Relaxed structures from a DFT study of Ni on W's site in free-standing monolayer 2H-WSe2

They can include metastable forms and reference structures, such as a clean host or a free molecule. Learned potentials proposed many of the starting structures, and made any amorphous part.

A slab (NiSe72W35, charge -1, net moment 3 μB), relaxed in HSE06:
108
Lattice="19.7233 0 0 -9.8616 17.0809 0 0 0 19" pbc="T T F"
Se 6.574 1.896 7.84
Se 9.86 1.898 7.838
Se 13.146 1.896 7.839
Se 4.927 4.745 7.84
Se 8.216 4.745 7.84
Se 11.504 4.745 7.84
Se 14.792 4.748 7.84
Se -1.646 4.785 7.819
Se 1.643 4.775 7.824
Se -3.288 7.6 7.837
Se 0.001 7.604 7.839
Se 3.288 7.598 7.837
Se 6.574 7.592 7.839
Se 9.861 7.593 7.84
Se 13.148 7.593 7.838
Se -4.923 10.433 7.837
Se -1.639 10.439 7.836
Se 1.642 10.439 7.836
Se 4.925 10.434 7.837
Se 8.216 10.441 7.84
Se 11.507 10.44 7.84
Se -6.541 13.263 7.825
Se -3.273 13.277 7.838
Se 0.002 13.281 7.836
Se 3.277 13.278 7.839
Se 6.548 13.27 7.824
Se -4.895 16.114 7.825
Se -1.635 16.128 7.837
Se 1.636 16.129 7.837
Se 4.896 16.114 7.818
Se -0.008 1.914 7.885
Se 3.275 1.888 7.852
Se 16.444 1.893 7.856
Se 9.865 13.3 7.852
Se -8.171 16.104 7.86
Se 8.201 16.13 7.885
W 9.861 -0.001 9.5
W 4.93 2.845 9.5
W 8.218 2.845 9.5
W 11.502 2.845 9.5
W -1.666 2.933 9.5
W 1.658 2.914 9.5
W 14.786 2.85 9.5
W -3.286 5.708 9.5
W -0.002 5.709 9.5
W 3.284 5.707 9.5
W 6.572 5.695 9.5
W 9.86 5.694 9.5
W 13.149 5.697 9.5
W -4.931 8.541 9.5
W -1.644 8.548 9.5
W 1.646 8.548 9.5
W 4.93 8.541 9.5
W 8.216 8.542 9.5
W 11.506 8.541 9.5
W -6.56 11.378 9.5
W -3.279 11.381 9.5
W 0.001 11.387 9.5
W 3.282 11.381 9.5
W 6.561 11.383 9.5
W 9.862 11.388 9.5
W -8.161 14.187 9.5
W -4.911 14.222 9.5
W -1.634 14.23 9.5
W 1.637 14.23 9.5
W 4.917 14.228 9.5
W 8.168 14.188 9.499
Ni -9.803 17.046 9.502
W -6.505 17.054 9.499
W -3.272 17.072 9.5
W 3.275 17.072 9.5
W 6.489 17.058 9.5
Se -0.007 1.915 11.116
Se 3.275 1.888 11.147
Se 16.444 1.893 11.145
Se 9.864 13.3 11.148
Se -8.171 16.104 11.14
Se 8.2 16.131 11.114
Se 6.574 1.896 11.16
Se 9.86 1.898 11.161
Se 13.146 1.896 11.16
Se 4.927 4.745 11.159
Se 8.216 4.745 11.159
Se 11.504 4.745 11.159
Se 14.792 4.748 11.16
Se -1.646 4.785 11.182
Se 1.643 4.776 11.176
Se -3.288 7.6 11.162
Se 0.001 7.604 11.16
Se 3.288 7.598 11.163
Se 6.574 7.592 11.161
Se 9.86 7.593 11.16
Se 13.147 7.593 11.161
Se -4.923 10.433 11.163
Se -1.639 10.439 11.164
Se 1.642 10.439 11.164
Se 4.926 10.434 11.163
Se 8.216 10.441 11.159
Se 11.507 10.44 11.16
Se -6.541 13.263 11.174
Se -3.273 13.277 11.162
Se 0.002 13.281 11.164
Se 3.277 13.278 11.16
Se 6.548 13.27 11.175
Se -4.895 16.114 11.174
Se -1.635 16.128 11.163
Se 1.636 16.129 11.162
Se 4.895 16.114 11.181

A slab (NiSe72W35, charge -1, net moment 3 μB), relaxed in HSE06:
108
Lattice="19.7233 0 0 -9.8616 17.0809 0 0 0 19" pbc="T T F"
Se 6.573 1.896 7.84
Se 9.859 1.899 7.838
Se 13.145 1.897 7.84
Se 4.927 4.745 7.84
Se 8.216 4.745 7.84
Se 11.504 4.746 7.84
Se 14.792 4.749 7.84
Se -1.646 4.785 7.819
Se 1.642 4.777 7.823
Se -3.289 7.6 7.837
Se 0 7.604 7.839
Se 3.287 7.599 7.836
Se 6.573 7.592 7.839
Se 9.86 7.594 7.84
Se 13.147 7.593 7.838
Se -4.923 10.433 7.836
Se -1.64 10.439 7.835
Se 1.641 10.44 7.835
Se 4.925 10.434 7.837
Se 8.216 10.442 7.841
Se 11.506 10.44 7.84
Se -6.541 13.263 7.825
Se -3.273 13.277 7.838
Se 0.001 13.281 7.835
Se 3.276 13.279 7.839
Se 6.546 13.27 7.824
Se -4.895 16.114 7.825
Se -1.635 16.128 7.836
Se 1.635 16.129 7.837
Se 4.895 16.114 7.819
Se -0.008 1.916 7.884
Se 3.274 1.888 7.852
Se 16.443 1.894 7.855
Se 9.864 13.302 7.852
Se -8.173 16.106 7.861
Se 8.198 16.13 7.883
W 9.861 0 9.5
W 4.93 2.846 9.499
W 8.217 2.846 9.5
W 11.502 2.846 9.5
W -1.667 2.932 9.5
W 1.657 2.915 9.499
W 14.786 2.851 9.5
W -3.287 5.709 9.5
W -0.003 5.71 9.5
W 3.283 5.708 9.499
W 6.572 5.695 9.5
W 9.86 5.695 9.5
W 13.148 5.697 9.5
W -4.931 8.541 9.5
W -1.645 8.549 9.5
W 1.645 8.549 9.5
W 4.929 8.541 9.5
W 8.215 8.542 9.5
W 11.506 8.542 9.5
W -6.56 11.379 9.5
W -3.279 11.381 9.5
W 0.001 11.387 9.5
W 3.281 11.382 9.5
W 6.56 11.383 9.5
W 9.862 11.389 9.5
W -8.161 14.187 9.5
W -4.911 14.223 9.5
W -1.634 14.23 9.5
W 1.636 14.231 9.5
W 4.915 14.229 9.5
W 8.166 14.188 9.5
Ni -9.805 17.047 9.502
W -6.505 17.054 9.499
W -3.273 17.072 9.5
W 3.274 17.073 9.5
W 6.488 17.059 9.5
Se -0.008 1.916 11.116
Se 3.274 1.888 11.146
Se 16.443 1.894 11.145
Se 9.864 13.302 11.147
Se -8.173 16.106 11.137
Se 8.198 16.129 11.117
Se 6.573 1.896 11.159
Se 9.859 1.899 11.161
Se 13.145 1.897 11.16
Se 4.927 4.745 11.159
Se 8.215 4.745 11.159
Se 11.504 4.746 11.159
Se 14.791 4.749 11.16
Se -1.646 4.785 11.181
Se 1.642 4.776 11.176
Se -3.289 7.6 11.162
Se 0 7.605 11.16
Se 3.287 7.599 11.163
Se 6.573 7.592 11.161
Se 9.86 7.594 11.159
Se 13.147 7.593 11.161
Se -4.923 10.433 11.163
Se -1.64 10.439 11.164
Se 1.641 10.44 11.164
Se 4.925 10.434 11.163
Se 8.216 10.442 11.159
Se 11.506 10.44 11.159
Se -6.541 13.263 11.174
Se -3.273 13.277 11.162
Se 0.001 13.281 11.164
Se 3.276 13.278 11.16
Se 6.546 13.27 11.176
Se -4.896 16.114 11.174
Se -1.635 16.128 11.163
Se 1.635 16.129 11.162
Se 4.894 16.114 11.181

A slab (NiSe72W35, charge -2), relaxed in r2SCAN+rVV10:
108
Lattice="19.7951 0 0 -9.8975 17.143 0 0 0 19" pbc="T T F"
Se 8.143 16.129 7.675
Se 16.491 1.947 7.849
Se 6.582 13.306 7.815
Se 9.931 13.306 7.847
Se 4.917 16.189 7.815
Se 6.571 1.898 7.936
Se 9.88 1.902 7.896
Se 13.182 1.906 7.874
Se 4.93 4.741 7.937
Se -1.626 4.777 7.9
Se 1.639 4.751 7.934
Se 8.234 4.753 7.908
Se 11.543 4.763 7.889
Se 14.853 4.777 7.894
Se -3.294 7.621 7.899
Se -0.001 7.613 7.921
Se 3.291 7.61 7.91
Se 6.588 7.605 7.896
Se 9.897 7.614 7.889
Se 13.201 7.62 7.891
Se -4.944 10.479 7.899
Se -1.652 10.475 7.899
Se 1.639 10.468 7.889
Se 4.937 10.464 7.874
Se 8.242 10.461 7.873
Se 11.564 10.473 7.894
Se -6.574 13.345 7.899
Se -3.305 13.336 7.921
Se -0.012 13.328 7.889
Se 3.281 13.322 7.861
Se -4.964 16.186 7.933
Se -1.661 16.188 7.91
Se 1.633 16.186 7.874
Se 3.256 1.879 8.017
Se -0.035 1.776 8.154
Se -8.379 16.225 8.153
W 16.473 0.027 9.433
W 8.261 14.251 9.433
W 11.54 2.855 9.547
W 14.839 2.85 9.535
W 8.243 8.565 9.547
W 3.295 11.427 9.539
W 6.581 11.43 9.524
W 9.888 11.424 9.534
W 1.646 14.283 9.539
W 4.951 14.287 9.488
W 3.292 17.127 9.524
W 4.945 2.854 9.622
W 8.244 2.851 9.575
W 18.04 2.928 9.596
W -3.28 5.723 9.566
W 0.004 5.719 9.601
W 3.29 5.726 9.595
W 6.592 5.713 9.575
W 9.896 5.713 9.557
W 13.195 5.717 9.553
W -4.947 8.572 9.56
W -1.655 8.579 9.57
W 1.649 8.582 9.571
W 4.946 8.577 9.558
W 11.549 8.567 9.553
W -6.581 11.44 9.565
W -3.295 11.42 9.569
W 0 11.428 9.559
W 11.554 14.158 9.595
W -4.942 14.287 9.6
W -1.641 14.28 9.57
W -3.294 17.128 9.595
W 0.004 17.137 9.558
W 1.637 2.947 9.676
W -6.527 17.086 9.675
Ni 0.572 0.331 9.852
Se 8.506 16.339 10.86
Se 6.622 13.374 11.149
Se 4.996 16.19 11.149
Se 9.908 1.899 11.223
Se 13.193 1.89 11.196
Se 16.457 1.853 11.197
Se 8.253 4.764 11.23
Se 11.549 4.757 11.215
Se 14.843 4.752 11.21
Se -3.305 7.624 11.229
Se -0.004 7.644 11.24
Se 3.305 7.648 11.238
Se 6.599 7.63 11.223
Se 9.895 7.622 11.215
Se 13.194 7.617 11.219
Se -4.948 10.468 11.229
Se -1.643 10.48 11.233
Se 1.657 10.493 11.222
Se 4.952 10.497 11.207
Se 8.233 10.48 11.196
Se 11.537 10.477 11.209
Se -3.28 13.317 11.24
Se 0.018 13.332 11.222
Se 3.321 13.346 11.184
Se 9.834 13.323 11.197
Se -1.622 16.181 11.238
Se 1.669 16.182 11.207
Se 3.307 1.908 11.304
Se 6.615 1.899 11.258
Se -0.019 2.014 11.325
Se -1.664 4.793 11.282
Se 1.656 4.839 11.309
Se 4.952 4.779 11.258
Se -6.58 13.304 11.28
Se -8.164 16.118 11.324
Se -4.879 16.157 11.309

A slab (NiSe72W35, charge -2, net moment 2 μB), relaxed in r2SCAN+rVV10:
108
Lattice="19.7951 0 0 -9.8975 17.143 0 0 0 19" pbc="T T F"
Se 8.102 16.085 7.681
Se 3.263 13.31 7.85
Se 6.557 13.281 7.808
Se 9.929 13.304 7.834
Se 4.869 16.159 7.793
Se 6.586 1.905 7.926
Se 9.894 1.903 7.889
Se 13.205 1.903 7.865
Se 16.557 1.904 7.887
Se -1.62 4.808 7.881
Se 1.653 4.774 7.928
Se 4.942 4.754 7.925
Se 8.246 4.755 7.899
Se 11.556 4.758 7.885
Se 14.869 4.762 7.883
Se -3.294 7.629 7.894
Se 0.004 7.627 7.91
Se 3.295 7.618 7.899
Se 6.594 7.607 7.889
Se 9.904 7.611 7.88
Se 13.207 7.615 7.882
Se -4.947 10.484 7.888
Se -1.656 10.481 7.889
Se 1.633 10.471 7.882
Se 4.929 10.456 7.863
Se 8.242 10.458 7.863
Se 11.565 10.469 7.881
Se -3.311 13.342 7.91
Se -0.021 13.33 7.881
Se -6.584 13.351 7.889
Se -4.967 16.198 7.922
Se -1.666 16.192 7.901
Se 1.622 16.183 7.87
Se 3.285 1.903 7.983
Se 0 1.847 8.108
Se -8.384 16.243 8.129
W 8.24 14.219 9.427
W 6.546 17.049 9.424
W 11.558 2.848 9.542
W 14.861 2.843 9.527
W 9.906 5.712 9.55
W 13.213 5.71 9.545
W 8.25 8.565 9.539
W 11.555 8.563 9.543
W 3.289 11.421 9.532
W 6.572 11.414 9.515
W 9.891 11.421 9.521
W 1.637 14.276 9.533
W 4.923 14.274 9.482
W 3.287 17.126 9.518
W 4.958 2.866 9.607
W 8.259 2.855 9.567
W -1.659 2.987 9.599
W -3.282 5.726 9.559
W 0.004 5.741 9.593
W 3.302 5.741 9.586
W 6.603 5.716 9.567
W -4.949 8.577 9.551
W -1.651 8.588 9.562
W 1.653 8.587 9.564
W 4.947 8.577 9.551
W -6.586 11.442 9.553
W -3.3 11.426 9.56
W -0.008 11.432 9.552
W 11.545 14.185 9.578
W -4.952 14.292 9.586
W -1.648 14.285 9.562
W -6.533 17.127 9.649
W -3.296 17.134 9.585
W -0.002 17.139 9.551
W 1.685 2.956 9.657
Ni 0.568 0.379 9.804
Se 8.401 16.261 10.894
Se 16.522 1.818 11.144
Se 6.6 13.351 11.142
Se 6.624 1.905 11.247
Se 9.919 1.9 11.217
Se 13.218 1.886 11.191
Se 14.858 4.738 11.205
Se 4.963 4.786 11.249
Se 8.264 4.766 11.224
Se 11.562 4.754 11.205
Se -3.307 7.633 11.219
Se 6.606 7.632 11.215
Se 9.903 7.621 11.207
Se 13.2 7.613 11.21
Se 0 7.658 11.236
Se 3.309 7.653 11.234
Se -4.954 10.476 11.219
Se -1.65 10.487 11.226
Se 1.651 10.495 11.216
Se 4.947 10.49 11.203
Se 8.237 10.478 11.186
Se 11.538 10.476 11.198
Se -3.292 13.325 11.229
Se 0.007 13.334 11.217
Se 3.305 13.333 11.181
Se 9.836 13.322 11.181
Se -1.632 16.185 11.231
Se 1.659 16.18 11.199
Se 4.958 16.161 11.162
Se 3.331 1.922 11.295
Se 0.009 2.041 11.319
Se -1.657 4.833 11.287
Se 1.668 4.849 11.294
Se -6.593 13.315 11.259
Se -8.2 16.144 11.293
Se -4.902 16.171 11.289

A slab (NiSe72W35, charge -2), relaxed in r2SCAN+rVV10:
108
Lattice="19.7951 0 0 -9.8975 17.143 0 0 0 19" pbc="T T F"
Se 8.143 16.13 7.673
Se 16.489 1.949 7.847
Se 6.581 13.306 7.815
Se 9.932 13.306 7.847
Se 4.917 16.19 7.814
Se 6.57 1.898 7.938
Se 9.879 1.902 7.897
Se 13.18 1.907 7.874
Se 4.929 4.741 7.938
Se -1.627 4.777 7.901
Se 1.638 4.751 7.935
Se 8.233 4.754 7.909
Se 11.542 4.763 7.89
Se 14.852 4.777 7.894
Se -3.295 7.621 7.9
Se -0.002 7.613 7.922
Se 3.29 7.61 7.911
Se 6.587 7.605 7.897
Se 9.896 7.614 7.89
Se 13.199 7.621 7.892
Se -4.945 10.479 7.899
Se -1.652 10.475 7.899
Se 1.638 10.468 7.89
Se 4.936 10.464 7.874
Se 8.241 10.461 7.874
Se 11.563 10.473 7.894
Se -6.574 13.345 7.901
Se -3.306 13.336 7.922
Se -0.013 13.328 7.89
Se 3.28 13.322 7.861
Se -4.965 16.186 7.935
Se -1.662 16.188 7.911
Se 1.633 16.186 7.874
Se 3.255 1.879 8.02
Se -0.036 1.774 8.154
Se -8.38 16.225 8.155
W 16.473 0.029 9.43
W 8.261 14.252 9.431
W 11.539 2.855 9.548
W 14.837 2.851 9.535
W 8.242 8.565 9.548
W 3.294 11.427 9.539
W 6.581 11.431 9.524
W 9.888 11.424 9.535
W 1.646 14.283 9.539
W 4.951 14.287 9.487
W 3.292 17.127 9.524
W 4.944 2.855 9.623
W 8.243 2.851 9.576
W 18.039 2.927 9.596
W -3.281 5.724 9.566
W 0.003 5.719 9.602
W 3.289 5.726 9.596
W 6.591 5.714 9.576
W 9.895 5.713 9.558
W 13.193 5.717 9.554
W -4.948 8.572 9.56
W -1.656 8.579 9.57
W 1.649 8.582 9.571
W 4.945 8.577 9.558
W 11.548 8.567 9.554
W -6.581 11.44 9.566
W -3.296 11.42 9.57
W -0.001 11.428 9.559
W 11.554 14.159 9.596
W -4.943 14.286 9.602
W -1.642 14.28 9.571
W -3.295 17.128 9.596
W 0.003 17.137 9.558
W 1.635 2.947 9.677
W -6.528 17.086 9.677
Ni 0.57 0.329 9.854
Se 8.507 16.34 10.858
Se 6.622 13.376 11.147
Se 4.997 16.19 11.147
Se 9.907 1.899 11.224
Se 13.192 1.889 11.196
Se 16.455 1.853 11.197
Se 8.252 4.765 11.231
Se 11.548 4.757 11.216
Se 14.842 4.752 11.21
Se -3.306 7.623 11.23
Se -0.005 7.644 11.241
Se 3.304 7.648 11.239
Se 6.598 7.631 11.224
Se 9.894 7.622 11.216
Se 13.193 7.617 11.22
Se -4.949 10.468 11.23
Se -1.644 10.48 11.233
Se 1.657 10.493 11.223
Se 4.951 10.498 11.207
Se 8.232 10.48 11.196
Se 11.536 10.477 11.21
Se -3.281 13.317 11.241
Se 0.018 13.332 11.223
Se 3.322 13.347 11.184
Se 9.832 13.324 11.197
Se -1.622 16.181 11.239
Se 1.669 16.182 11.207
Se 3.306 1.909 11.305
Se 6.614 1.899 11.259
Se -0.02 2.014 11.327
Se -1.666 4.793 11.281
Se 1.655 4.84 11.31
Se 4.951 4.779 11.259
Se -6.58 13.303 11.281
Se -8.164 16.119 11.327
Se -4.879 16.157 11.311

A slab (NiSe72W35, charge -2, net moment 4 μB), relaxed in r2SCAN+rVV10:
108
Lattice="19.7951 0 0 -9.8975 17.143 0 0 0 19" pbc="T T F"
Se 3.272 1.895 7.85
Se 6.587 1.899 7.84
Se 9.898 1.901 7.836
Se 13.209 1.899 7.839
Se -1.65 4.814 7.819
Se 1.651 4.814 7.82
Se 4.94 4.761 7.837
Se 8.244 4.755 7.838
Se 11.551 4.755 7.838
Se 14.856 4.76 7.837
Se -3.299 7.636 7.833
Se 0 7.647 7.833
Se 3.299 7.636 7.833
Se 6.594 7.614 7.836
Se 9.898 7.611 7.836
Se 13.202 7.613 7.836
Se -4.946 10.477 7.833
Se -1.648 10.488 7.832
Se 1.648 10.488 7.833
Se 4.946 10.477 7.833
Se 8.241 10.463 7.839
Se 11.555 10.463 7.839
Se -6.587 13.322 7.815
Se -3.299 13.333 7.839
Se 0 13.338 7.832
Se 3.299 13.334 7.839
Se 6.587 13.322 7.815
Se 9.898 13.296 7.828
Se -4.95 16.177 7.821
Se -1.652 16.19 7.836
Se 1.652 16.19 7.836
Se 4.949 16.177 7.82
Se 16.525 1.893 7.851
Se 0 1.986 7.851
Se -8.296 16.178 7.905
Se 8.297 16.179 7.905
Ni 0.004 0.188 9.501
W 8.246 2.849 9.5
W 11.55 2.849 9.499
W -1.655 2.946 9.5
W 1.656 2.945 9.5
W 4.935 2.856 9.5
W 14.861 2.855 9.499
W -3.295 5.74 9.499
W 3.296 5.74 9.5
W 6.592 5.71 9.5
W 9.898 5.707 9.499
W 13.204 5.709 9.499
W 0 5.751 9.5
W -4.946 8.576 9.499
W -1.65 8.59 9.499
W 1.65 8.59 9.499
W 4.947 8.577 9.5
W 8.244 8.558 9.499
W 11.552 8.558 9.499
W -6.581 11.431 9.5
W -3.297 11.427 9.499
W 0 11.438 9.499
W 3.297 11.427 9.499
W 6.581 11.431 9.499
W 9.898 11.409 9.5
W 8.241 14.182 9.5
W 11.555 14.182 9.5
W -4.953 14.282 9.5
W -1.646 14.286 9.499
W 1.646 14.285 9.499
W 4.953 14.282 9.499
W -6.564 17.118 9.5
W -3.306 17.13 9.5
W 0 17.141 9.499
W 3.307 17.13 9.499
W 6.563 17.117 9.5
Se 3.272 1.895 11.149
Se 16.525 1.894 11.149
Se 0 1.986 11.149
Se -8.296 16.178 11.095
Se 8.298 16.178 11.094
Se 6.587 1.9 11.16
Se 9.898 1.901 11.163
Se 13.209 1.899 11.159
Se -1.65 4.815 11.18
Se 1.651 4.814 11.179
Se 4.94 4.761 11.163
Se 8.244 4.755 11.161
Se 11.551 4.755 11.16
Se 14.856 4.76 11.162
Se -3.299 7.636 11.166
Se 0 7.647 11.166
Se 3.299 7.636 11.166
Se 6.594 7.614 11.163
Se 9.898 7.611 11.162
Se 13.202 7.613 11.163
Se -4.945 10.477 11.166
Se -1.648 10.488 11.166
Se 1.648 10.488 11.166
Se 4.946 10.477 11.166
Se 8.24 10.463 11.16
Se 11.555 10.463 11.16
Se -6.587 13.321 11.185
Se -3.298 13.333 11.16
Se 0 13.338 11.167
Se 3.299 13.334 11.16
Se 6.587 13.322 11.184
Se 9.898 13.295 11.172
Se -4.95 16.177 11.179
Se -1.652 16.19 11.163
Se 1.652 16.19 11.162
Se 4.949 16.177 11.179

A slab (NiSe72W35, charge -2, net moment 2 μB), relaxed in r2SCAN+rVV10:
108
Lattice="19.7951 0 0 -9.8975 17.143 0 0 0 19" pbc="T T F"
Se 3.334 1.93 7.824
Se 6.616 1.904 7.84
Se 9.915 1.901 7.836
Se 13.226 1.894 7.839
Se 14.874 4.747 7.839
Se -1.633 4.799 7.821
Se 1.667 4.81 7.814
Se 4.962 4.776 7.839
Se 8.262 4.76 7.837
Se 11.567 4.754 7.84
Se -3.293 7.631 7.836
Se 0.005 7.64 7.837
Se 3.305 7.635 7.832
Se 6.605 7.619 7.836
Se 9.91 7.613 7.837
Se 13.212 7.612 7.836
Se -4.951 10.487 7.836
Se -1.654 10.488 7.833
Se 1.643 10.483 7.834
Se 4.941 10.469 7.832
Se 8.245 10.464 7.839
Se 11.559 10.467 7.84
Se -3.314 13.345 7.844
Se -0.01 13.336 7.833
Se 3.287 13.324 7.837
Se 6.569 13.301 7.814
Se 9.896 13.296 7.823
Se -6.614 13.353 7.823
Se -4.97 16.2 7.823
Se -1.657 16.192 7.836
Se 1.645 16.184 7.836
Se 4.928 16.163 7.821
Se 16.563 1.87 7.866
Se 0.056 1.964 7.867
Se 8.227 16.12 7.868
Se -8.381 16.272 7.952
W 3.341 0.059 9.5
Ni 19.505 0.171 9.5
W 11.57 2.846 9.5
W 14.882 2.84 9.5
W -1.585 2.931 9.5
W 1.76 2.948 9.5
W 4.968 2.868 9.5
W 8.269 2.856 9.5
W -3.282 5.728 9.5
W 0.011 5.738 9.5
W 3.3 5.744 9.5
W 6.613 5.719 9.5
W 9.913 5.709 9.5
W 13.221 5.706 9.5
W -4.943 8.579 9.5
W -1.646 8.589 9.5
W 1.656 8.586 9.5
W 4.951 8.574 9.5
W 8.255 8.562 9.5
W 11.562 8.559 9.5
W -6.59 11.447 9.5
W -3.302 11.434 9.5
W -0.006 11.436 9.5
W 3.293 11.421 9.5
W 6.576 11.419 9.5
W 9.901 11.412 9.5
W 8.228 14.151 9.5
W 11.519 14.226 9.5
W -4.973 14.303 9.5
W -1.652 14.291 9.5
W 1.639 14.279 9.5
W 4.936 14.27 9.5
W -3.307 17.132 9.5
W -0.001 17.14 9.5
W 3.299 17.127 9.5
W 6.569 17.056 9.5
Se -8.38 16.271 11.049
Se 16.563 1.87 11.134
Se 0.055 1.964 11.132
Se 8.227 16.12 11.132
Se 3.334 1.93 11.176
Se 6.616 1.904 11.16
Se 9.915 1.901 11.163
Se 13.226 1.894 11.161
Se 14.874 4.747 11.161
Se -1.633 4.799 11.178
Se 1.667 4.81 11.186
Se 4.962 4.776 11.161
Se 8.262 4.76 11.163
Se 11.568 4.754 11.16
Se -3.293 7.632 11.163
Se 0.005 7.64 11.163
Se 3.304 7.635 11.168
Se 6.605 7.619 11.164
Se 9.91 7.613 11.163
Se 13.212 7.612 11.163
Se -4.951 10.487 11.164
Se -1.654 10.488 11.167
Se 1.643 10.484 11.166
Se 4.941 10.47 11.168
Se 8.245 10.464 11.161
Se 11.559 10.467 11.16
Se -3.314 13.345 11.156
Se -0.01 13.336 11.167
Se 3.286 13.324 11.163
Se 6.569 13.301 11.186
Se 9.896 13.296 11.177
Se -6.614 13.353 11.177
Se -4.969 16.2 11.177
Se -1.657 16.192 11.164
Se 1.645 16.184 11.163
Se 4.928 16.163 11.179

A slab (NiSe72W35, charge -2), relaxed in HSE06:
108
Lattice="19.7233 0 0 -9.8616 17.0809 0 0 0 19" pbc="T T F"
Se 8.122 16.076 7.694
Se 6.565 13.263 7.83
Se 4.907 16.135 7.83
Se 6.548 1.892 7.942
Se 9.845 1.896 7.904
Se 13.132 1.9 7.883
Se 16.424 1.945 7.856
Se 1.635 4.742 7.935
Se 4.912 4.724 7.942
Se 8.205 4.737 7.915
Se 11.501 4.747 7.897
Se -1.624 4.761 7.907
Se 14.797 4.763 7.901
Se -3.281 7.597 7.904
Se 0.001 7.588 7.925
Se 3.282 7.586 7.917
Se 6.564 7.577 7.904
Se 9.861 7.586 7.897
Se 13.153 7.594 7.898
Se -4.923 10.441 7.904
Se -1.642 10.439 7.905
Se 1.637 10.434 7.897
Se 4.922 10.429 7.883
Se 8.212 10.422 7.883
Se 11.523 10.433 7.901
Se -6.55 13.294 7.907
Se -3.289 13.287 7.925
Se -0.007 13.282 7.897
Se 3.275 13.278 7.872
Se 9.896 13.251 7.856
Se -4.938 16.125 7.935
Se -1.651 16.13 7.917
Se 1.632 16.129 7.883
Se 3.242 1.871 8.022
Se -0.032 1.774 8.148
Se -8.341 16.166 8.148
W 16.415 0.04 9.444
W 8.242 14.195 9.444
W 14.781 2.846 9.54
W 3.287 11.387 9.545
W 6.56 11.39 9.531
W 9.855 11.377 9.54
W 1.644 14.233 9.545
W 4.939 14.239 9.497
W 3.282 17.067 9.531
W 4.926 2.844 9.623
W 8.214 2.841 9.579
W 11.496 2.847 9.553
W 17.971 2.913 9.597
W -3.271 5.708 9.568
W 0.006 5.703 9.601
W 3.279 5.707 9.597
W 6.567 5.692 9.579
W 9.86 5.692 9.561
W 13.146 5.698 9.557
W -4.928 8.542 9.563
W -1.647 8.55 9.572
W 4.93 8.547 9.562
W 8.213 8.532 9.553
W 11.507 8.535 9.557
W 1.645 8.553 9.573
W -6.553 11.393 9.568
W -3.281 11.379 9.572
W 0.003 11.389 9.562
W 11.508 14.107 9.596
W -4.92 14.234 9.601
W -1.632 14.229 9.573
W -3.28 17.067 9.597
W 0.006 17.077 9.562
W 1.625 2.942 9.67
W -6.502 17.017 9.67
Ni 0.559 0.322 9.838
Se 8.476 16.281 10.877
Se 9.871 1.893 11.224
Se 13.143 1.886 11.198
Se 16.391 1.855 11.201
Se 8.222 4.747 11.23
Se 11.507 4.741 11.216
Se 14.789 4.74 11.21
Se -3.292 7.599 11.229
Se -0.003 7.617 11.239
Se 3.294 7.621 11.237
Se 6.575 7.601 11.224
Se 9.86 7.594 11.216
Se 13.147 7.59 11.219
Se -4.927 10.43 11.229
Se -1.635 10.443 11.231
Se 8.205 10.439 11.198
Se 11.499 10.437 11.21
Se 1.654 10.456 11.223
Se 4.936 10.459 11.21
Se -3.266 13.269 11.239
Se 0.02 13.285 11.223
Se 3.314 13.3 11.187
Se 6.604 13.326 11.154
Se 9.802 13.267 11.201
Se -1.615 16.123 11.237
Se 1.665 16.126 11.21
Se 4.981 16.137 11.154
Se 3.288 1.898 11.294
Se 6.589 1.892 11.256
Se -0.024 2.001 11.306
Se -1.66 4.778 11.275
Se 1.649 4.824 11.305
Se 4.933 4.76 11.256
Se -6.554 13.254 11.274
Se -8.142 16.059 11.305
Se -4.859 16.097 11.305
